Relaxed point defects in TbZnSbO (P4/nmm)

Each is one defect in a periodic cell, named by the atoms that it adds and removes. Nearby atoms may have rearranged, and its site needn't be the most stable one. Unless it was free, the lattice is the bulk crystal's, which may come from another functional.

Li in place of one Zn atom (LiO32Sb32Tb32Zn31, charge -1), relaxed in r2SCAN:
128
Lattice="8.1461 8.1461 -9.4357 8.1461 -8.1461 -9.4357 -8.1461 8.1461 -9.4357" pbc="T T T"
Sb 7.131 7.132 -26.536
Tb 5.093 5.087 -24.623
Tb 9.182 5.094 -24.631
Tb 5.095 9.165 -24.633
O 7.131 5.09 -23.597
O 11.202 5.084 -23.567
O 5.093 7.128 -23.593
Tb 7.133 7.128 -22.564
Sb 5.099 9.163 -20.654
Sb 5.094 5.084 -20.65
Sb 9.162 5.086 -20.644
Li 3.057 1.019 -18.88
Zn 7.117 1.019 -18.871
Zn 11.203 1.019 -18.854
Zn 1.059 3.008 -18.879
Zn 5.051 3.011 -18.883
Zn 9.159 3.051 -18.881
Zn 3.059 5.073 -18.859
Zn 7.114 5.073 -18.862
Zn 1.02 7.121 -18.899
Zn 5.087 7.122 -18.897
Zn 9.156 7.122 -18.888
Zn 3.057 9.165 -18.876
Zn 1.021 11.205 -18.898
Sb 3.056 -1.014 -17.081
Sb 7.13 -1.015 -17.101
Sb 11.203 -1.024 -17.098
Sb -1.018 3.053 -17.098
Sb 3.057 3.053 -17.081
Sb 7.129 3.054 -17.102
Sb 11.202 3.063 -17.098
Sb -1.014 7.122 -17.108
Sb 3.053 7.133 -17.118
Sb 7.122 7.122 -17.109
Sb -1.014 11.21 -17.109
Sb 3.053 11.196 -17.116
Tb 5.078 -3.053 -15.196
Tb 9.166 -3.059 -15.187
Tb 1.031 1.018 -15.212
Tb 5.082 1.018 -15.213
Tb 9.165 1.018 -15.197
Tb -3.054 5.096 -15.187
Tb 1.036 5.089 -15.196
Tb 5.078 5.089 -15.195
Tb 9.166 5.095 -15.187
Tb -3.057 9.164 -15.195
Tb 1.025 9.164 -15.205
Tb 5.087 9.164 -15.205
O 7.126 -3.056 -14.161
O 11.202 -3.053 -14.153
O 1.024 -1.018 -14.153
O 5.09 -1.018 -14.154
O 9.167 -1.019 -14.155
O -1.018 1.019 -14.165
O 3.056 1.019 -14.154
O 7.128 1.019 -14.166
O 11.202 1.019 -14.159
O -3.053 3.054 -14.156
O 1.024 3.054 -14.153
O 5.09 3.054 -14.154
O 9.167 3.054 -14.156
O -1.016 5.094 -14.16
O 7.126 5.094 -14.16
O -3.054 7.131 -14.158
O 1.028 7.134 -14.159
O 5.085 7.134 -14.159
O -1.01 9.165 -14.187
O 3.055 9.165 -14.162
O 7.121 9.165 -14.187
O -3.054 11.196 -14.158
O 1.028 11.194 -14.159
O 5.085 11.194 -14.159
O 3.056 5.1 -14.132
Tb 3.056 -1.016 -13.119
Tb 7.125 -1.018 -13.128
Tb 11.202 -1.018 -13.118
Tb -1.013 3.055 -13.128
Tb 3.056 3.053 -13.119
Tb 7.125 3.055 -13.128
Tb 11.202 3.055 -13.118
Tb -1.017 7.143 -13.122
Tb 3.055 7.134 -13.112
Tb 7.127 7.143 -13.122
Tb -1.016 11.187 -13.122
Tb 3.056 11.195 -13.112
Sb 5.102 -3.06 -11.207
Sb 9.167 -3.065 -11.213
Sb 1.022 1.018 -11.21
Sb 5.097 1.017 -11.208
Sb 9.163 1.017 -11.221
Sb -3.052 5.098 -11.212
Sb 1.016 5.094 -11.208
Sb 5.101 5.097 -11.207
Sb 9.168 5.097 -11.213
Sb -3.036 9.164 -11.225
Sb 1.032 9.163 -11.206
Sb 5.08 9.164 -11.203
Zn -3.06 3.06 -9.462
Zn 1.011 3.059 -9.452
Zn 5.096 3.06 -9.452
Zn 7.144 -7.126 -9.434
Zn 5.096 -5.095 -9.442
Zn 3.057 -3.058 -9.435
Zn 7.149 -3.075 -9.425
Zn 5.096 -1.024 -9.45
Zn -1.017 1.019 -9.425
Zn 3.058 1.019 -9.428
Zn 7.136 1.019 -9.424
Zn -5.088 5.11 -9.419
Zn -1.031 5.109 -9.426
Zn 3.058 5.095 -9.433
Zn 7.149 5.11 -9.426
Zn 1.013 7.131 -9.443
Zn 5.097 7.131 -9.441
Zn -7.087 7.172 -9.448
Zn -3.095 7.172 -9.446
Sb 3.052 -1.019 -7.671
Sb -1.025 3.063 -7.673
Sb 3.053 3.056 -7.669
Tb 1.023 1.018 -5.759
O 3.055 -3.055 -4.717
O 1.02 -1.015 -4.721
O 3.055 1.019 -4.721
O 1.021 3.05 -4.722
Tb 3.056 -1.01 -3.665
Tb -1.019 3.04 -3.686
Tb 3.055 3.046 -3.665
Sb 1.002 1.019 -1.792
